Relaxed crystal structures

YPd2Sb (Fm-3m), relaxed in r2SCAN+rVV10:
{"group": "Fm-3m", "cell": {"a": 6.742}, "sites": [["Y", "4a", 0, 0, 0], ["Sb", "4b", 0.5, 0.5, 0.5], ["Pd", "8c", 0.25, 0.25, 0.25]]}

Ru2MnSb (Fm-3m), relaxed in r2SCAN+rVV10:
{"group": "Fm-3m", "cell": {"a": 6.191}, "sites": [["Mn", "4a", 0, 0, 0], ["Sb", "4b", 0.5, 0.5, 0.5], ["Ru", "8c", 0.25, 0.25, 0.25]]}

NbTc2Sb (Fm-3m), relaxed in r2SCAN+rVV10:
{"group": "Fm-3m", "cell": {"a": 6.359}, "sites": [["Nb", "4a", 0, 0, 0], ["Sb", "4b", 0.5, 0.5, 0.5], ["Tc", "8c", 0.25, 0.25, 0.25]]}

NbRe2Sb (Fm-3m), relaxed in r2SCAN+rVV10:
{"group": "Fm-3m", "cell": {"a": 6.397}, "sites": [["Nb", "4a", 0, 0, 0], ["Sb", "4b", 0.5, 0.5, 0.5], ["Re", "8c", 0.25, 0.25, 0.25]]}

Ni3Sb (Fm-3m), relaxed in r2SCAN+rVV10:
{"group": "Fm-3m", "cell": {"a": 5.844}, "sites": [["Ni", "4a", 0, 0, 0], ["Sb", "4b", 0.5, 0.5, 0.5], ["Ni", "8c", 0.25, 0.25, 0.25]]}

Ir2NbSb (Fm-3m), relaxed in r2SCAN+rVV10:
{"group": "Fm-3m", "cell": {"a": 6.464}, "sites": [["Nb", "4a", 0, 0, 0], ["Sb", "4b", 0.5, 0.5, 0.5], ["Ir", "8c", 0.25, 0.25, 0.25]]}
